Relaxed surfaces of Mg2CdZnS4 (Pmn21)

Miller indices refer to the conventional cell with roughly a = 8.1 Å, b = 7.0 Å, c = 6.5 Å. A slab's termination, or an adsorbate's site, needn't be the most stable one. Unless it was free, the lattice is the bulk crystal's, which may come from another functional.

A (010) slab (4 Cd, 8 Mg, 16 S and 4 Zn atoms), relaxed in r2SCAN:
32
Lattice="6.4933 0 0 0 8.0269 0 0 0 26.0838" pbc="T T F"
S 3.848 0 7.084
S 4.096 4.013 7.222
Cd 6.155 0 7.767
Zn 6.18 4.013 7.897
Mg 3.307 2.007 8.302
Mg 3.307 6.02 8.302
S 0.826 2.114 8.481
S 0.826 5.913 8.481
S 4.103 1.9 10.679
S 4.103 6.127 10.679
Mg 0.057 2.016 10.831
Mg 0.057 6.011 10.831
S 0.971 0 11.828
Zn 3.324 0 11.801
Cd 3.331 4.013 11.866
S 0.773 4.013 12.033
S 4.02 0 14.051
Cd 0.085 0 14.218
Zn 0.077 4.013 14.282
S 4.218 4.013 14.256
Mg 3.304 1.997 15.253
Mg 3.304 6.029 15.253
S 0.857 2.113 15.405
S 0.857 5.914 15.405
S 4.073 1.899 17.603
S 4.073 6.128 17.603
Mg 0.061 2.007 17.782
Mg 0.061 6.02 17.782
Zn 2.933 0 18.187
Cd 2.909 4.013 18.317
S 0.85 0 18.862
S 0.601 4.013 19

A (110) slab (4 Cd, 8 Mg, 16 S and 4 Zn atoms), relaxed in r2SCAN with the first 13 atoms held:
32
Lattice="6.4933 0 0 0 10.5893 0 0 0 24.0667" pbc="T T F"
S 3.937 6.772 10.187
Cd 6.491 6.816 10.237
Cd 3.244 2.311 11.155
S 0.69 2.354 11.205
Mg 6.49 0.035 11.57
S 4.04 10.527 11.641
Mg 3.244 6.066 12.425
S 0.793 5.981 12.511
Zn 6.482 3.813 12.9
S 4.139 3.86 12.955
S 0.893 9.772 13.672
Zn 3.235 9.819 13.727
S 4.04 7.651 14.116
S 0.694 1.583 7.189
Mg 3.001 1.342 7.605
S 4.096 9.843 7.624
Zn 6.219 10.366 8.074
S 0.814 5.378 8.344
Mg 0.037 3.17 8.908
S 4.032 3.155 8.858
Zn 2.907 5.141 8.979
Mg 3.259 9.096 9.756
S 0.791 9.209 9.757
Mg 0.002 7.572 14.25
Cd 6.171 0.877 15.019
S 0.8 3.113 15.006
Mg 3.278 2.911 15.12
S 3.827 0.588 15.511
Cd 2.964 6.404 16.039
Mg 6.203 4.777 16.399
S 0.621 6.95 16.493
S 3.958 4.357 16.951

A (100) slab (4 Cd, 8 Mg, 16 S and 4 Zn atoms), relaxed in r2SCAN with the first 16 atoms held:
32
Lattice="6.4933 0 0 0 6.9066 0 0 0 28.5365" pbc="T T F"
S 4.04 4.606 11.203
Mg 3.244 2.291 11.302
Mg 6.49 4.616 11.324
S 0.793 2.301 11.422
Zn 6.482 1.181 13.32
S 4.139 1.254 13.32
Cd 3.244 5.786 13.32
S 0.69 5.852 13.32
S 0.793 2.301 15.217
Mg 3.244 2.291 15.337
Mg 6.49 4.616 15.316
S 4.04 4.606 15.436
S 3.937 1.055 17.333
Cd 6.491 1.121 17.333
S 0.893 5.653 17.333
Zn 3.235 5.726 17.333
S 0.732 2.214 7.092
S 3.981 4.707 7.28
Mg 6.28 4.308 7.643
Mg 2.997 2.58 7.657
Zn 3.271 5.704 9.239
Cd 0.019 1.134 9.252
S 3.936 1.067 9.298
S 0.898 5.649 9.305
S 4.05 4.625 19.226
Mg 3.287 2.308 19.375
Mg 0.013 4.607 19.399
S 0.815 2.282 19.453
Zn 6.224 0.828 20.876
Cd 2.987 6.152 20.94
S 4.126 1.353 21.435
S 0.625 5.761 21.437

A (120) slab (8 Cd, 16 Mg, 32 S and 8 Zn atoms), relaxed in r2SCAN:
64
Lattice="6.4933 0 0 0 17.4765 0 0 0 26.7172" pbc="T T F"
S 3.886 15.087 7.104
S 0.766 0.228 7.437
Cd 6.208 15.504 7.703
S 4.033 4.65 7.903
Mg 3.007 17.128 7.887
S 0.926 6.981 8.133
Mg 6.315 4.919 8.49
Zn 3.03 6.489 8.716
S 4.144 11.45 8.774
Mg 3.325 13.703 9.008
S 0.835 13.751 9.181
Zn 6.23 11.762 9.4
Mg 0.058 0.982 9.619
S 4.089 0.828 9.704
Cd 3.309 3.257 9.865
S 0.743 3.297 10.031
Cd 0.057 7.857 10.312
S 3.981 7.772 10.38
Mg 3.308 10.139 10.598
S 0.843 10.257 10.711
S 4.085 14.793 11.15
Mg 0.052 14.759 11.301
S 0.944 17.021 11.42
Zn 3.296 16.984 11.488
Zn 0.046 4.168 12.107
S 4.192 4.19 12.087
S 0.84 6.369 12.291
Mg 3.297 6.452 12.334
S 4.089 10.908 12.826
Mg 0.047 11.04 12.903
Cd 3.314 13.324 13.092
S 0.75 13.377 13.19
S 3.997 0.412 13.528
Cd 0.067 0.466 13.626
Mg 3.294 2.75 13.815
S 0.842 2.881 13.891
Mg 0.05 7.338 14.384
S 4.086 7.42 14.426
S 0.945 9.6 14.63
Zn 3.292 9.622 14.61
Zn 0.049 14.282 15.229
S 4.19 14.245 15.297
Mg 3.299 16.507 15.417
S 0.838 16.473 15.567
S 4.09 3.533 16.006
Mg 0.062 3.65 16.119
S 0.734 6.018 16.338
Cd 3.304 5.932 16.406
S 3.99 10.493 16.686
Cd 0.063 10.533 16.853
S 0.842 12.962 17.013
Mg 3.304 12.808 17.098
Zn 2.984 2.028 17.318
S 4.082 0.039 17.536
Mg 0.079 0.087 17.71
S 0.897 2.339 17.944
Zn 6.277 7.301 18.001
Mg 3.069 8.87 18.227
S 4.173 6.809 18.584
S 0.786 9.14 18.815
Mg 6.254 14.139 18.83
Cd 2.962 15.762 19.014
S 4.013 13.561 19.28
S 0.64 16.179 19.613
